Relaxed structures from a DFT study of S substituting for Al at the coincidence interface of Al-terminated θ-CuAl2(001) with O-terminated α-quartz SiO2(0001)

They can include metastable forms and reference structures, such as a clean host or a free molecule. Learned potentials proposed many of the starting structures, and made any amorphous part.

A periodic cell (Al63Cu32S), relaxed in r2SCAN:
96
Lattice="12.0028 0 0 0 12.0028 0 0 0 9.5995" pbc="T T T"
Al 8.042 0.96 0.012
Al 5.067 2.038 0.023
Al 6.961 3.961 0.012
Al 3.96 5.029 0.03
Al 9.884 5.119 0.047
Al 2.024 6.965 0.027
Al 7.997 6.992 0.024
Al 5.044 8.041 0.031
Al 11.043 8.066 0.02
Al 0.96 9.96 0.009
Al 6.953 9.954 0.02
Al 3.993 11.003 0.024
Al 9.96 11.044 0.012
Al 2.114 0.88 0.058
Al 11.006 2.003 0.065
Cu 0.009 0.026 1.211
Cu 3.056 2.954 1.216
Cu 9.032 3.014 1.211
Cu 5.981 5.999 1.224
Cu 11.958 6.054 1.214
Cu 2.998 8.98 1.223
Cu 8.997 9.024 1.22
Cu 6.022 11.998 1.22
Al 1.991 4.989 2.316
Al 3.983 0.936 2.417
Al 9.945 0.945 2.449
Al 6.985 2.041 2.417
Al 0.982 2.065 2.426
Al 5.074 3.944 2.418
Al 11.076 3.975 2.427
Al 8.033 5.048 2.41
Al 3.927 6.924 2.438
Al 9.945 6.986 2.418
Al 0.94 8.071 2.418
Al 6.953 8.054 2.421
Al 5.055 9.956 2.422
Al 11.043 9.985 2.421
Al 2.043 11.036 2.409
Al 8.039 11.041 2.429
Cu 0.01 0.017 3.611
Cu 6.013 0.004 3.62
Cu 3.026 3.012 3.595
Cu 9.016 3.014 3.612
Cu 0.013 6.023 3.594
Cu 6 6.009 3.616
Cu 3.008 9.001 3.614
Cu 9.005 9.013 3.619
Al 2.098 0.923 4.726
Al 9.931 5.103 4.723
Al 8.052 0.959 4.819
Al 5.06 2.046 4.811
Al 11.079 2.079 4.787
Al 0.988 3.989 4.801
Al 6.953 3.954 4.801
Al 3.972 5.051 4.786
Al 2.05 6.969 4.784
Al 8.031 6.987 4.816
Al 5.07 8.069 4.801
Al 11.051 8.056 4.808
Al 0.955 9.958 4.799
Al 6.963 9.964 4.814
Al 3.982 11.036 4.815
Al 9.963 11.056 4.818
Cu 6.01 0.001 6.018
Cu 3.024 3.011 5.994
Cu 8.994 2.995 5.999
Cu 0.013 6.021 5.993
Cu 6.014 6.004 6.011
Cu 3.003 9.013 6.009
Cu 9.006 9.011 6.017
Cu 11.995 11.999 6
Al 1.121 1.86 7.088
Al 10.87 4.112 7.083
Al 2.167 5.166 7.087
Al 3.957 0.948 7.206
Al 9.939 0.94 7.218
Al 6.95 2.049 7.221
Al 5.048 3.969 7.201
Al 8.031 5.055 7.217
Al 4.033 7.034 7.206
Al 9.956 6.955 7.201
Al 0.967 8.046 7.201
Al 6.955 8.049 7.216
Al 5.051 9.954 7.212
Al 11.053 9.953 7.218
Al 2.047 11.033 7.211
Al 8.04 11.042 7.219
Cu 0.002 0.006 8.41
Cu 5.994 0.001 8.417
Cu 3.001 3.008 8.419
Cu 9.009 3.005 8.408
Cu 0.006 5.998 8.419
Cu 5.995 5.997 8.419
Cu 2.996 8.999 8.417
Cu 9.004 8.992 8.415
S 0.549 3.546 8.646

A periodic cell (Al63Cu32S), relaxed in r2SCAN:
96
Lattice="12.0028 0 0 0 12.0028 0 0 0 9.5995" pbc="T T T"
Al 2.074 0.94 -0.001
Al 8.073 0.971 0.004
Al 5.128 2.067 0.008
Al 11.104 2.09 0.003
Al 7.044 3.979 0.005
Al 4.284 4.83 0.004
S 1.879 4.873 0.011
Al 8.073 6.981 0.003
Al 1.84 7.28 0.001
Al 5.092 8.078 0.007
Al 11.08 8.117 0
Al 0.997 10.036 0.007
Al 6.99 9.978 0.003
Al 3.992 11.063 0.006
Al 9.98 11.066 0.007
Cu 0.012 0.026 1.204
Cu 6.03 0.02 1.207
Cu 3.063 2.936 1.222
Cu 9.042 3 1.204
Cu 6.036 6.033 1.214
Cu 11.953 6.053 1.219
Cu 3.048 9.021 1.217
Cu 9.035 9.021 1.207
Al 4.004 0.95 2.439
Al 9.972 0.953 2.412
Al 0.979 2.052 2.416
Al 6.985 2.061 2.409
Al 11.07 3.957 2.414
Al 8.087 5.052 2.406
Al 9.962 6.989 2.431
Al 6.995 8.069 2.408
Al 5.085 9.983 2.411
Al 11.077 9.977 2.414
Al 2.064 11.074 2.409
Al 8.07 11.059 2.408
Al 5.09 3.966 2.464
Al 4.005 6.99 2.46
Al 0.981 8.081 2.468
Al 2.132 5.111 2.573
Cu 0.024 0.023 3.604
Cu 6.045 0.012 3.612
Cu 3.024 3.015 3.605
Cu 9.037 3.011 3.602
Cu 0.029 6.007 3.601
Cu 6.062 6.026 3.612
Cu 3.041 9.05 3.613
Cu 9.028 9.029 3.61
Al 2.069 0.977 4.803
Al 8.08 0.971 4.804
Al 5.074 2.062 4.807
Al 11.079 2.066 4.806
Al 0.957 3.943 4.802
Al 6.995 3.967 4.804
Al 4.012 5.078 4.802
Al 9.989 5.051 4.801
Al 2.084 7.006 4.801
Al 8.094 6.975 4.804
Al 5.092 8.078 4.804
Al 11.08 8.065 4.803
Al 0.981 9.98 4.805
Al 6.992 9.981 4.806
Al 3.988 11.086 4.806
Al 9.988 11.067 4.804
Cu 0.026 0.02 6.003
Cu 6.044 0.013 6
Cu 3.019 3.02 6.004
Cu 9.035 3.012 6.002
Cu 0.025 6.009 5.999
Cu 6.059 6.027 5.998
Cu 3.041 9.049 5.999
Cu 9.028 9.032 5.998
Al 2.122 5.118 7.035
Al 5.089 3.967 7.14
Al 0.98 8.078 7.137
Al 3.998 0.946 7.172
Al 9.971 0.956 7.19
Al 0.976 2.049 7.188
Al 6.987 2.059 7.196
Al 11.068 3.961 7.19
Al 8.086 5.052 7.203
Al 3.999 6.989 7.154
Al 9.963 6.989 7.175
Al 6.997 8.07 7.203
Al 5.084 9.984 7.204
Al 11.077 9.973 7.194
Al 2.064 11.077 7.202
Al 8.07 11.057 7.202
Cu 0.008 0.026 8.402
Cu 6.03 0.022 8.403
Cu 3.064 2.938 8.385
Cu 9.04 2.999 8.402
Cu 6.035 6.033 8.394
Cu 11.956 6.052 8.381
Cu 3.048 9.026 8.395
Cu 9.036 9.018 8.402
Al 9.96 5.064 9.598

A periodic cell (Al59Cu30O60SSi25), relaxed in r2SCAN with the first 33 atoms held:
175
Lattice="6.0007 6.0007 0 -12.0015 6.0007 0 0.1169 0.6609 22.6178" pbc="T T T"
Al 0.619 3.66 0.053
Al -5.55 5.508 0.087
Al 3.239 3.536 0.199
Al -7.924 4.222 0.271
Cu -5.971 8.107 0.367
Cu 0.267 1.267 0.821
Al 4.254 6.035 0.824
Al -0.19 6.169 0.822
Cu -5.81 2.96 0.87
Al -7.875 6.956 1.012
Cu -3.74 4.125 1.244
Al -4.161 9.247 1.242
Si 0.973 8.276 19.82
Si -8.948 5.575 20.029
Si -3.844 6.82 20.084
Si -0.735 3.488 20.204
Si -7.188 10.127 20.227
O -0.461 8.734 20.315
O -10.153 6.341 20.795
O -2.442 6.659 20.939
O -5.091 6.608 21.023
O 2.003 7.923 21.016
O -8.457 9.69 21.11
O -2.273 10.514 21.092
O 0.512 3.317 21.195
O -2.027 3.926 21.155
Al -1.923 8.589 21.187
O -5.868 10.186 21.176
Cu -9.641 8.009 22.038
Al -5.25 11.638 22.083
Al -3.192 2.905 22.272
Al -2.028 5.475 22.258
Cu 2.129 6.307 22.436
Cu -1.998 7.812 1.079
Cu -9.866 5.682 1.414
Cu -1.137 3.579 1.744
Cu -4.18 6.754 1.75
Cu 1.938 7.034 1.811
Cu -7.149 9.683 1.972
Al -2.212 5.654 2.86
Al 0.864 4.784 2.982
Al -5.159 4.79 3.098
Al -6.101 7.687 3.115
Al -0.192 7.696 3.119
Al -0.239 1.625 3.162
Al 2.773 2.851 3.245
Al -3.18 2.835 3.261
Al -8.058 5.747 3.288
Al -2.977 8.579 3.325
Al 3.825 5.63 3.355
Al -5.014 10.499 3.405
Cu -7.052 3.731 4.194
Cu -1.086 3.724 4.231
Cu -10.155 6.698 4.187
Cu -4.093 6.703 4.349
Cu 1.852 6.727 4.291
Cu -7.111 9.667 4.451
Al -0.137 5.731 5.446
Al -2.061 1.655 5.493
Al 0.951 2.7 5.495
Al -5.021 2.796 5.46
Al -3.099 4.71 5.458
Al -6.098 5.809 5.472
Al -8.114 7.653 5.523
Al -3.156 10.629 5.513
Al -1.998 7.615 5.561
Al -5.072 8.726 5.626
Al -6.188 11.767 5.554
Al 2.784 4.622 5.655
Cu -7.062 3.745 6.54
Cu -1.064 3.681 6.622
Cu -10.105 6.663 6.698
Cu 1.917 6.712 6.748
Cu -4.026 6.77 6.818
Cu -7.183 9.679 6.89
Al -7.827 5.884 7.669
Al -3.114 2.751 7.786
Al -4.937 4.73 7.781
Al -0.118 7.676 7.767
Al 0.857 4.772 7.922
Al -2.043 5.687 7.864
Al -3.042 8.837 7.907
Al -5.178 10.658 7.876
Al -0.031 1.662 8.004
Al 3.91 5.805 8.007
Al -9.238 8.686 8.059
Al -5.917 7.853 8.164
Cu -6.919 3.757 8.807
Cu -1.18 3.663 9.008
Cu -9.943 6.342 9.093
Cu 1.84 6.944 9.287
Cu -3.955 6.826 9.408
Cu -7.22 9.784 9.44
Al -7.908 7.326 10.061
Al -8.474 4.666 10.235
Al -5.846 5.352 10.274
Al 0.746 3.905 10.422
Al -2.524 2.36 10.541
Al -0.001 8.356 10.457
Al -5.469 11.034 10.589
Al 3.311 5.539 10.765
Al -1.681 5.015 10.916
S -2.058 7.173 10.986
Al -10.393 7.667 11.03
Al -5.562 8.088 10.965
O -5.424 3.872 11.533
O -4.823 9.648 11.642
O 4.145 7.069 11.69
O -2.836 3.835 11.756
O -0.13 4.832 11.833
O -8.757 7.562 11.767
O -11.405 6.385 11.895
O -2.363 10.172 11.917
O 2.36 5.261 12.214
O -6.277 7.686 12.539
Si -4.223 4.1 12.626
Si -0.7 0.779 12.827
Si -3.599 9.649 12.775
Si 0.959 5.337 12.958
Si -7.777 7.771 13.063
O -4.28 5.612 13.179
O -3.498 8.179 13.433
O 0.475 6.786 13.532
O -0.396 2.102 13.666
O -8.158 9.201 13.711
O -4.269 3.043 13.832
O 5.039 5.523 13.778
O -3.915 10.707 13.954
O 0.991 4.284 14.183
O -8.108 6.659 14.167
Si -3.84 6.805 14.202
Si 1.019 7.84 14.65
Si -7.435 10.258 14.677
Si 0.028 3.166 14.817
Si -8.913 5.513 14.936
O -2.515 6.263 14.962
O -1.308 3.9 15.318
O -4.997 7.106 15.294
O -6.216 9.492 15.422
O -7.818 4.486 15.505
O 2.11 7.057 15.533
O -0.136 8.469 15.589
O 3.554 4.811 15.785
O 0.808 2.417 15.996
Si -2.002 5.169 16.038
O -9.835 6.142 16.089
Si -5.663 8.219 16.261
Si 2.721 5.952 16.548
Si -0.901 9.595 16.473
O -3.259 4.516 16.802
O -0.952 5.931 17.001
Si -10.497 7.325 16.956
O -6.853 7.463 17.065
O -5.842 4.546 17.24
O 1.542 5.159 17.328
O -4.539 8.789 17.279
O 3.722 6.787 17.494
O -1.914 8.904 17.546
O -9.33 8.038 17.83
Si -4.385 4.636 17.942
O -11.649 6.677 17.878
Si 0.22 5.7 18.1
Si -3.342 9.216 18.241
Si -7.802 7.803 18.341
Si 4.905 6.804 18.586
O -4.065 6.05 18.685
O -3.462 10.743 18.727
O 0.721 7.046 18.798
O -4.258 3.449 19
O -7.099 9.107 18.974
O -0.397 4.668 19.161
O -1.162 2.185 19.392
O -7.85 6.626 19.458
O 4.647 5.617 19.625
O -3.42 8.389 19.68

A periodic cell (Al59Cu30O60SSi25), relaxed in r2SCAN with the first 33 atoms held:
175
Lattice="6.0007 6.0007 0 -12.0015 6.0007 0 0.1169 0.6609 22.6178" pbc="T T T"
Al 0.619 3.66 0.053
Al -5.55 5.508 0.087
Al 3.239 3.536 0.199
Al -7.924 4.222 0.271
Cu -5.971 8.107 0.367
Cu 0.267 1.267 0.821
Al 4.254 6.035 0.824
Al -0.19 6.169 0.822
Cu -5.81 2.96 0.87
Al -7.875 6.956 1.012
Cu -3.74 4.125 1.244
Al -4.161 9.247 1.242
Si 0.973 8.276 19.82
Si -8.948 5.575 20.029
Si -3.844 6.82 20.084
Si -0.735 3.488 20.204
Si -7.188 10.127 20.227
O -0.461 8.734 20.315
O -10.153 6.341 20.795
O -2.442 6.659 20.939
O -5.091 6.608 21.023
O 2.003 7.923 21.016
O -8.457 9.69 21.11
O -2.273 10.514 21.092
O 0.512 3.317 21.195
O -2.027 3.926 21.155
Al -1.923 8.589 21.187
O -5.868 10.186 21.176
Cu -9.641 8.009 22.038
Al -5.25 11.638 22.083
Al -3.192 2.905 22.272
Al -2.028 5.475 22.258
Cu 2.129 6.307 22.436
Cu -2.002 7.807 1.074
Cu -9.869 5.683 1.431
Cu -1.149 3.566 1.74
Cu -4.195 6.746 1.761
Cu 1.935 7.021 1.81
Cu -7.142 9.681 1.959
Al -2.218 5.642 2.869
Al 0.849 4.764 2.973
Al -5.178 4.764 3.113
Al -6.121 7.675 3.126
Al -0.202 7.71 3.111
Al -0.267 1.601 3.16
Al -9.231 8.833 3.232
Al -3.194 2.827 3.252
Al 3.802 5.602 3.344
Al -8.059 5.718 3.299
Al -2.966 8.55 3.33
Al -5.015 10.478 3.411
Cu -1.103 3.708 4.231
Cu -10.171 6.681 4.158
Cu -7.064 3.711 4.275
Cu 1.828 6.714 4.271
Cu -4.121 6.681 4.354
Cu -7.12 9.651 4.441
Al -0.158 5.705 5.435
Al -2.08 1.632 5.477
Al 0.929 2.677 5.479
Al -5.038 2.763 5.479
Al -3.124 4.685 5.472
Al -6.11 5.757 5.521
Al -8.115 7.63 5.503
Al -3.148 10.598 5.544
Al 2.784 4.587 5.636
Al -2.025 7.583 5.583
Al -5.092 8.699 5.635
Al -6.183 11.735 5.56
Cu -1.085 3.655 6.627
Cu -1.047 9.683 6.649
Cu -10.124 6.643 6.672
Cu 1.88 6.677 6.698
Cu -4.077 6.736 6.823
Cu -7.146 9.65 6.888
Al -3.149 2.777 7.735
Al -7.883 5.856 7.664
Al -0.172 7.528 7.783
Al 0.885 4.664 7.892
Al -4.972 4.762 7.916
Al -2.107 5.655 7.897
Al 3.915 5.751 7.946
Al -3.025 8.725 7.944
Al -5.07 10.56 7.891
Al -0.076 1.607 7.965
Al -9.222 8.665 8.014
Al -6.007 7.76 8.16
Cu -1.167 3.637 9.019
Cu -0.812 9.601 8.97
Cu -10.038 6.416 9.093
Cu 1.977 6.845 9.119
Cu -7.235 9.78 9.443
Cu -4.004 6.758 9.492
Al -8.599 4.691 10.026
Al -8.007 7.322 10.098
S 0.153 7.86 10.219
Al -6.017 5.461 10.389
Al -2.143 7.99 10.421
Al -2.594 2.361 10.524
Al 0.599 4.125 10.584
Al -5.565 11.16 10.594
Al -2.084 5.123 10.722
Al 3.289 5.553 10.705
Al -5.634 8.252 10.88
Al 1.497 1.818 11.013
O -2.489 9.517 11.507
O -3.145 3.824 11.569
O 1.826 5.241 11.743
O -4.959 9.799 11.733
O 3.922 7.029 11.807
O -8.86 7.626 11.802
O -5.715 4.565 11.879
O -0.609 5.034 11.861
O -11.553 6.542 11.871
O -6.327 7.731 12.437
Si -4.357 4.277 12.63
Si -3.626 9.625 12.678
Si 0.631 5.474 12.843
Si -0.813 0.889 12.86
Si -7.799 7.921 13.015
O -3.872 5.684 13.265
O 0.379 6.911 13.515
O -3.506 8.272 13.516
O -8.112 9.424 13.544
O -0.593 2.267 13.636
O -3.541 10.917 13.611
O -4.363 3.159 13.799
O 5.092 5.68 13.903
O 0.906 4.383 14.007
O -8.05 6.944 14.273
Si -3.763 6.888 14.309
Si 0.992 7.939 14.625
Si -7.427 10.35 14.669
Si -0.006 3.283 14.761
Si -8.801 5.654 14.853
O -2.466 6.511 15.188
O -5.032 7.122 15.282
O -1.244 4.077 15.399
O 2.111 7.11 15.446
O -6.236 9.51 15.382
O -7.751 4.611 15.466
O -0.132 8.525 15.627
O 0.867 2.465 15.831
O 3.513 4.83 15.765
O -9.902 6.123 15.935
Si -2.012 5.289 16.141
Si -5.701 8.237 16.247
Si 2.674 5.999 16.493
Si -0.913 9.669 16.466
O -3.296 4.548 16.776
Si -10.527 7.333 16.822
O -6.886 7.48 17.043
O 1.46 5.203 17.216
O -1.04 6.032 17.179
O -5.87 4.597 17.277
O -4.585 8.809 17.273
O 3.646 6.801 17.497
O -1.968 8.981 17.492
O 0.277 0.727 17.716
O -9.363 7.991 17.747
Si -4.399 4.648 17.945
Si 0.22 5.717 18.129
Si -3.381 9.237 18.231
Si -7.845 7.805 18.314
Si 4.881 6.816 18.54
O -4.06 6.052 18.687
O -3.507 10.757 18.735
O 0.788 7.02 18.836
O -4.265 3.444 18.982
O -7.154 9.107 18.963
O -0.344 4.646 19.168
O -1.153 2.184 19.376
O -7.869 6.628 19.43
O 4.696 5.609 19.575
O -3.421 8.386 19.659

A periodic cell (Al59Cu30O60SSi25), relaxed in r2SCAN with the first 33 atoms held:
175
Lattice="6.0007 6.0007 0 -12.0015 6.0007 0 0.1169 0.6609 22.6178" pbc="T T T"
Al 0.619 3.66 0.053
Al -5.55 5.508 0.087
Al 3.239 3.536 0.199
Al -7.924 4.222 0.271
Cu -5.971 8.107 0.367
Cu 0.267 1.267 0.821
Al 4.254 6.035 0.824
Al -0.19 6.169 0.822
Cu -5.81 2.96 0.87
Al -7.875 6.956 1.012
Cu -3.74 4.125 1.244
Al -4.161 9.247 1.242
Si 0.973 8.276 19.82
Si -8.948 5.575 20.029
Si -3.844 6.82 20.084
Si -0.735 3.488 20.204
Si -7.188 10.127 20.227
O -0.461 8.734 20.315
O -10.153 6.341 20.795
O -2.442 6.659 20.939
O -5.091 6.608 21.023
O 2.003 7.923 21.016
O -8.457 9.69 21.11
O -2.273 10.514 21.092
O 0.512 3.317 21.195
O -2.027 3.926 21.155
Al -1.923 8.589 21.187
O -5.868 10.186 21.176
Cu -9.641 8.009 22.038
Al -5.25 11.638 22.083
Al -3.192 2.905 22.272
Al -2.028 5.475 22.258
Cu 2.129 6.307 22.436
Cu -2.003 7.809 1.088
Cu -9.869 5.684 1.417
Cu -1.135 3.625 1.745
Cu -4.196 6.755 1.767
Cu 1.949 7.061 1.794
Cu -7.141 9.691 1.96
Al -2.222 5.671 2.868
Al 0.883 4.812 2.979
Al -0.257 1.654 3.148
Al -5.191 4.788 3.091
Al -6.118 7.682 3.127
Al -0.188 7.721 3.108
Al 2.775 2.854 3.201
Al -3.166 2.868 3.258
Al 3.835 5.647 3.342
Al -8.052 5.735 3.282
Al -2.99 8.553 3.341
Al -5.027 10.491 3.395
Cu -10.165 6.699 4.122
Cu -7.074 3.727 4.218
Cu -1.074 3.769 4.237
Cu 1.868 6.768 4.256
Cu -4.113 6.676 4.38
Cu -7.126 9.671 4.435
Al 0.977 2.72 5.424
Al -5.032 2.821 5.435
Al -0.098 5.779 5.446
Al -2.031 1.71 5.473
Al -3.078 4.708 5.522
Al -6.115 5.767 5.515
Al -8.119 7.643 5.499
Al -3.171 10.608 5.492
Al -6.203 11.755 5.524
Al 2.782 4.661 5.617
Al -2.041 7.59 5.595
Al -5.106 8.697 5.638
Cu -0.988 3.737 6.632
Cu -10.123 6.648 6.641
Cu -1.088 9.707 6.574
Cu 1.965 6.805 6.689
Cu -4.09 6.704 6.856
Cu -7.213 9.664 6.865
Al -7.947 5.814 7.66
Al -0.125 7.619 7.728
Al -0.106 1.593 7.811
Al -2.98 2.833 7.807
Al -5.184 10.574 7.84
Al -5.001 4.648 7.865
Al 0.991 4.872 7.908
Al -3.141 8.755 7.91
Al -2.07 5.728 7.998
Al 3.877 5.762 8.035
Al -9.318 8.702 7.968
Al -6.074 7.742 8.11
Cu -1.007 9.637 8.866
Cu -0.993 3.776 8.989
Cu -10.092 6.344 9.053
Cu 2.031 7.082 9.166
Cu -7.321 9.713 9.401
Cu -4.069 6.751 9.479
Al -8.583 4.783 10.133
Al -8.104 7.385 10.059
Al -5.987 5.351 10.311
Al -2.181 8.074 10.385
Al 0.433 8.444 10.366
Al -5.639 10.977 10.572
Al -2.398 2.313 10.68
Al 3.046 5.502 10.74
Al -1.996 5.303 10.765
S -0.179 3.074 10.893
Al -5.701 8.102 10.887
Al -10.636 7.524 10.955
O -5.464 3.906 11.566
O -2.925 3.858 11.618
O -2.546 9.608 11.57
O -5.025 9.639 11.704
O 1.765 5.207 11.841
O 3.878 6.866 11.848
O -9.052 7.729 11.763
O -11.59 6.298 11.911
O -0.937 5.573 12.094
O -6.523 7.712 12.412
Si -4.216 4.106 12.608
Si -3.723 9.499 12.694
Si 0.502 5.474 12.787
Si 5.14 6.689 12.892
Si -7.987 7.847 13.015
O -4.312 5.615 13.15
O -3.537 8.068 13.384
O 0.542 6.924 13.551
O -0.613 2.005 13.754
O -8.323 9.239 13.755
O -3.765 10.666 13.778
O -4.164 3.109 13.861
O 0.655 4.326 13.947
O 5.012 5.439 13.869
O -8.193 6.694 14.108
Si -3.832 6.722 14.226
Si 1.11 7.899 14.674
Si -7.505 10.2 14.749
Si -0.049 3.148 14.762
Si -8.898 5.489 14.873
O -2.493 6.171 14.936
O -4.962 7.056 15.33
O -6.258 9.383 15.383
O -1.294 3.796 15.548
O -7.764 4.512 15.451
O 2.189 7.077 15.537
O -0.033 8.533 15.642
O 0.973 2.428 15.785
O 3.55 4.765 15.905
O -9.892 6.043 16.007
Si -2.029 5.123 16.088
Si -5.666 8.167 16.274
Si -0.89 9.624 16.474
Si 2.69 5.95 16.578
O -3.352 4.524 16.779
Si -10.497 7.311 16.824
O -1.056 5.967 17.065
O -6.843 7.414 17.086
O -5.909 4.593 17.318
O 1.448 5.174 17.272
O -4.568 8.8 17.28
O -1.95 8.918 17.491
O 3.635 6.771 17.584
O 0.285 0.748 17.72
O -9.331 7.964 17.749
Si -4.426 4.649 17.961
Si 0.167 5.721 18.102
Si -3.355 9.221 18.231
Si -7.821 7.787 18.33
Si 4.905 6.814 18.564
O -4.068 6.06 18.686
O -3.467 10.748 18.724
O 0.714 7.051 18.796
O -4.264 3.457 19.009
O -7.15 9.112 18.958
O -0.406 4.68 19.176
O -1.139 2.184 19.389
O -7.859 6.635 19.47
O 4.736 5.619 19.613
O -3.415 8.388 19.669

A periodic cell (Al60Cu30O60Si25), relaxed in r2SCAN with the first 33 atoms held:
175
Lattice="6.0007 6.0007 0 -12.0015 6.0007 0 0.1169 0.6609 22.6178" pbc="T T T"
Al 0.619 3.66 0.053
Al -5.55 5.508 0.087
Al 3.239 3.536 0.199
Al -7.924 4.222 0.271
Cu -5.971 8.107 0.367
Cu 0.267 1.267 0.821
Al 4.254 6.035 0.824
Al -0.19 6.169 0.822
Cu -5.81 2.96 0.87
Al -7.875 6.956 1.012
Cu -3.74 4.125 1.244
Al -4.161 9.247 1.242
Si 0.973 8.276 19.82
Si -8.948 5.575 20.029
Si -3.844 6.82 20.084
Si -0.735 3.488 20.204
Si -7.188 10.127 20.227
O -0.461 8.734 20.315
O -10.153 6.341 20.795
O -2.442 6.659 20.939
O -5.091 6.608 21.023
O 2.003 7.923 21.016
O -8.457 9.69 21.11
O -2.273 10.514 21.092
O 0.512 3.317 21.195
O -2.027 3.926 21.155
Al -1.923 8.589 21.187
O -5.868 10.186 21.176
Cu -9.641 8.009 22.038
Al -5.25 11.638 22.083
Al -3.192 2.905 22.272
Al -2.028 5.475 22.258
Cu 2.129 6.307 22.436
Cu -2.005 7.806 1.083
Cu -9.87 5.681 1.411
Cu -1.138 3.595 1.752
Cu -4.197 6.747 1.763
Cu 1.938 7.03 1.81
Cu -7.158 9.687 1.965
Al -2.225 5.656 2.864
Al 0.856 4.785 2.984
Al -5.186 4.764 3.1
Al -6.129 7.685 3.116
Al -0.202 7.707 3.112
Al -0.257 1.638 3.163
Al 2.757 2.841 3.23
Al -3.183 2.834 3.262
Al -8.073 5.738 3.291
Al -2.998 8.558 3.336
Al 3.81 5.629 3.351
Al -5.04 10.498 3.391
Cu -7.083 3.718 4.225
Cu -1.096 3.738 4.249
Cu -10.179 6.693 4.166
Cu 1.837 6.731 4.283
Cu -4.138 6.676 4.351
Cu -7.136 9.666 4.441
Al -2.065 1.674 5.499
Al 0.934 2.696 5.491
Al -5.047 2.784 5.462
Al -3.118 4.699 5.481
Al -0.138 5.737 5.458
Al -6.153 5.765 5.495
Al -8.14 7.655 5.527
Al -3.19 10.609 5.504
Al 2.77 4.618 5.65
Al -2.064 7.578 5.582
Al -5.115 8.706 5.621
Al -6.204 11.754 5.564
Cu -1.064 3.714 6.643
Cu -1.111 9.688 6.577
Cu -10.136 6.649 6.684
Cu 1.911 6.725 6.727
Cu -4.134 6.705 6.803
Cu -7.193 9.682 6.884
Al -7.942 5.803 7.667
Al -0.17 7.572 7.728
Al -3.106 2.809 7.775
Al -5.033 4.661 7.852
Al -2.154 5.685 7.946
Al -3.133 8.702 7.931
Al -5.131 10.582 7.878
Al -0.06 1.661 7.987
Al 0.897 4.767 7.952
Al 3.928 5.802 7.973
Al -9.249 8.68 8.042
Al -6.088 7.757 8.086
Cu -0.998 9.572 8.873
Cu -1.134 3.7 9.023
Cu -10.048 6.394 9.098
Cu 1.995 6.946 9.2
Cu -4.114 6.766 9.39
Cu -7.227 9.742 9.428
Al -8.606 4.698 10.093
Al -7.985 7.295 10.083
Al -5.993 5.36 10.277
Al 0.511 8.487 10.325
Al -2.14 7.932 10.415
Al 0.716 4.053 10.543
Al -2.464 2.439 10.56
Al -5.566 11.105 10.598
Al 3.365 5.562 10.707
Al -1.803 5.273 10.794
Al -5.599 8.154 10.876
Al -10.465 7.758 11.03
O -5.389 3.95 11.535
O -2.507 9.541 11.547
O -2.816 3.951 11.72
O -4.987 9.733 11.729
O -0.317 4.996 11.843
O 4.042 7.079 11.76
O -8.825 7.584 11.795
O 2.143 5.191 11.944
O -11.475 6.466 11.901
O -6.31 7.664 12.442
Si -4.179 4.163 12.614
Si -3.666 9.565 12.691
Si -0.747 0.857 12.855
Si 0.861 5.425 12.892
Si -7.779 7.857 13.023
O -4.29 5.654 13.196
O 0.522 6.893 13.486
O -3.535 8.166 13.458
O -0.463 2.223 13.629
O -8.093 9.339 13.596
O -3.62 10.811 13.69
O -4.197 3.105 13.827
O 5.053 5.647 13.884
O 0.969 4.378 14.119
O -8.057 6.84 14.242
Si -3.855 6.798 14.25
Si 1.079 7.903 14.635
Si -7.417 10.313 14.679
Si 0.056 3.23 14.788
Si -8.814 5.581 14.868
O -2.509 6.27 14.975
O -5.006 7.104 15.332
O -1.238 3.941 15.414
O -7.734 4.549 15.45
O -6.199 9.503 15.388
O 2.151 7.068 15.493
O -0.082 8.513 15.583
O 3.54 4.784 15.799
O 0.909 2.413 15.867
O -9.866 6.073 15.985
Si -2.003 5.194 16.078
Si -5.68 8.237 16.27
Si 2.702 5.95 16.532
Si -0.881 9.629 16.453
O -3.278 4.517 16.791
Si -10.496 7.287 16.861
O -1.014 6 17.064
O -6.869 7.478 17.058
O -5.85 4.569 17.265
O 1.48 5.174 17.263
O -4.563 8.812 17.286
O 3.672 6.771 17.516
O -1.938 8.938 17.48
O -11.697 6.686 17.752
O -9.346 7.967 17.78
Si -4.386 4.64 17.95
Si 0.198 5.717 18.105
Si -3.345 9.228 18.229
Si -7.825 7.797 18.334
Si 4.903 6.805 18.558
O -4.059 6.054 18.683
O -3.463 10.752 18.72
O 0.741 7.043 18.801
O -4.256 3.447 18.998
O -7.143 9.114 18.961
O -0.394 4.668 19.159
O -1.135 2.187 19.367
O -7.851 6.628 19.457
O 4.694 5.617 19.606
O -3.407 8.386 19.659
